Relaxed surfaces of LiY2Au6 (I4/mmm)

Miller indices refer to the conventional cell with roughly a = 3.7 Å, c = 26.5 Å. A slab's termination, or an adsorbate's site, needn't be the most stable one. Unless it was free, the lattice is the bulk crystal's, which may come from another functional.

A (110) slab (24 Au, 4 Li and 8 Y atoms), relaxed in r2SCAN:
36
Lattice="5.1571 0 0 -2.5785 13.3415 0 0 0 23.0356" pbc="T T F"
Y 2.579 4.388 7.54
Y 0 8.953 7.54
Au 0 5.923 7.567
Au 2.579 7.419 7.567
Au 2.574 1.387 7.775
Au -0.003 2.844 7.783
Au 2.582 10.498 7.783
Au 0.005 11.954 7.775
Li 0 0 7.932
Au 2.575 2.901 10.203
Y -0.001 4.418 10.214
Au 2.578 5.9 10.176
Au 0.001 7.441 10.176
Y 2.58 8.923 10.214
Au 0.003 10.44 10.203
Li 2.579 0 10.252
Au -0.003 1.38 10.389
Au 2.582 11.962 10.389
Au 2.575 1.38 12.647
Au 0.003 11.962 12.647
Li 0 0 12.783
Au -0.003 2.901 12.833
Y 2.577 4.418 12.821
Y 0.001 8.923 12.821
Au 2.582 10.44 12.833
Au -0.001 5.9 12.859
Au 2.579 7.441 12.859
Li 2.579 0 15.103
Au -0.005 1.387 15.26
Au 2.576 2.844 15.253
Au 0.003 10.498 15.253
Au 2.583 11.954 15.26
Y 0 4.388 15.495
Au 2.578 5.923 15.468
Au 0 7.419 15.468
Y 2.578 8.953 15.495

A (001) slab (6 Au, 1 Li and 2 Y atoms), relaxed in r2SCAN with the first 3 atoms held:
9
Lattice="3.6466 0 0 0 3.6466 0 0 0 27.2657" pbc="T T F"
Y 1.823 1.823 12.017
Au 0 0 13.56
Au 1.823 1.823 15.082
Li 0 0 7.877
Au 1.823 1.823 8.948
Au 0 0 10.446
Y 0 0 16.649
Au 1.823 1.823 18.224
Au 0 0 19.492

A (112) slab (60 Au, 10 Li and 20 Y atoms), relaxed in r2SCAN with the first 34 atoms held:
90
Lattice="10.3141 0 0 0 13.5884 0 0 0 27.9584" pbc="T T F"
Au 2.579 6.318 11.853
Au 7.736 6.318 11.853
Y 0 7.833 12.146
Y 5.157 7.833 12.146
Au 2.579 9.389 12.447
Au 7.736 9.389 12.447
Au 0 10.77 12.713
Au 5.157 10.77 12.713
Li 2.579 12.12 12.974
Li 7.736 12.12 12.974
Au 0 13.471 13.236
Au 5.157 13.471 13.236
Au 2.579 1.263 13.502
Au 7.736 1.263 13.502
Y 0 2.819 13.803
Y 5.157 2.819 13.803
Au 2.579 4.334 14.096
Au 7.736 4.334 14.096
Au 0 5.829 14.385
Au 5.157 5.829 14.385
Y 2.579 7.344 14.677
Y 7.736 7.344 14.677
Au 0 8.9 14.978
Au 5.157 8.9 14.978
Au 2.579 10.28 15.245
Au 7.736 10.28 15.245
Li 0 11.631 15.506
Li 5.157 11.631 15.506
Au 2.579 12.982 15.767
Au 7.736 12.982 15.767
Au 0 0.774 16.034
Au 5.157 0.774 16.034
Y 2.579 2.33 16.335
Y 7.736 2.33 16.335
Li 2.624 13.199 8.211
Au 0.093 0.972 8.274
Au 5.211 0.979 8.32
Au 0.324 11.849 8.277
Li 8.12 13.047 8.263
Au 2.616 2.343 8.512
Au 7.795 2.286 8.532
Y 0.015 3.876 8.64
Y 5.183 3.859 8.672
Au 2.594 5.343 8.988
Au 7.745 5.334 8.987
Au 5.15 6.814 9.277
Au 10.311 6.804 9.283
Y 2.566 8.294 9.524
Y 7.721 8.287 9.535
Au 10.277 9.718 9.912
Au 5.132 9.768 9.954
Au 2.61 11.205 10.116
Au 7.65 11.195 10.195
Li 5.131 12.56 10.564
Li 10.245 12.609 10.678
Au 2.599 0.32 10.82
Au 7.658 0.315 10.79
Au 5.149 1.815 11.024
Au 10.304 1.81 10.995
Y 2.57 3.321 11.253
Y 7.743 3.317 11.253
Au 0 4.813 11.512
Au 5.157 4.814 11.518
Au 0.002 3.78 16.669
Au 5.155 3.784 16.663
Au 2.578 5.341 16.945
Au 7.733 5.331 16.959
Y 0.014 6.816 17.203
Y 5.14 6.818 17.203
Au 7.732 8.341 17.455
Au 2.579 8.372 17.601
Au 0.031 9.798 17.785
Au 5.123 9.793 17.799
Li 7.731 11.132 17.917
Li 2.579 11.153 17.926
Au 0.001 12.521 18.184
Au 5.152 12.519 18.196
Au 2.577 0.38 18.513
Au 7.735 0.352 18.498
Y 0.001 1.818 18.957
Y 5.155 1.818 18.952
Au 2.579 3.334 19.213
Au 7.735 3.283 19.229
Au 0.015 4.763 19.509
Au 5.142 4.763 19.51
Y 7.737 6.213 19.803
Y 2.576 6.271 19.76
Au 5.178 7.793 19.874
Au 10.294 7.802 19.87
Au 7.733 9.03 20.196

A (114) slab (30 Au, 5 Li and 10 Y atoms), relaxed in r2SCAN:
45
Lattice="5.1571 0 0 2.5785 14.3035 0 0 0 28.7385" pbc="T T F"
Au 5.157 13.876 7.902
Au 5.157 0.791 8.327
Y 2.579 2.314 8.716
Au 5.157 3.731 9.218
Au 2.579 5.149 9.699
Li 5.157 11.549 9.915
Y 5.157 6.564 10.226
Au 2.579 12.812 10.227
Au 5.157 14.162 10.697
Au 2.579 7.936 10.971
Y 5.157 1.321 11.163
Au 5.157 9.289 11.449
Au 2.579 2.732 11.661
Au 5.157 4.215 12.143
Li 2.579 10.554 12.064
Au 5.157 11.832 12.591
Y 2.579 5.58 12.697
Au 2.579 13.223 13.069
Au 5.157 7.033 13.249
Y 2.579 0.372 13.62
Au 2.579 8.363 13.923
Au 5.157 1.799 14.13
Li 5.157 9.655 14.369
Au 2.579 3.208 14.608
Au 2.579 10.947 14.815
Y 5.157 4.635 15.119
Au 5.157 12.277 15.49
Au 2.579 6.087 15.67
Y 2.579 13.73 16.041
Au 5.157 7.478 16.148
Au 2.579 0.792 16.595
Li 2.579 8.756 16.674
Au 5.157 2.275 17.077
Au 5.157 10.021 17.289
Y 2.579 3.686 17.575
Au 2.579 11.374 17.767
Au 5.157 5.149 18.041
Au 2.579 6.498 18.511
Y 5.157 12.746 18.512
Li 5.157 7.761 18.824
Au 2.579 14.161 19.039
Au 2.579 1.276 19.521
Y 5.157 2.693 20.023
Au 2.579 4.215 20.412
Au 5.157 5.434 20.837
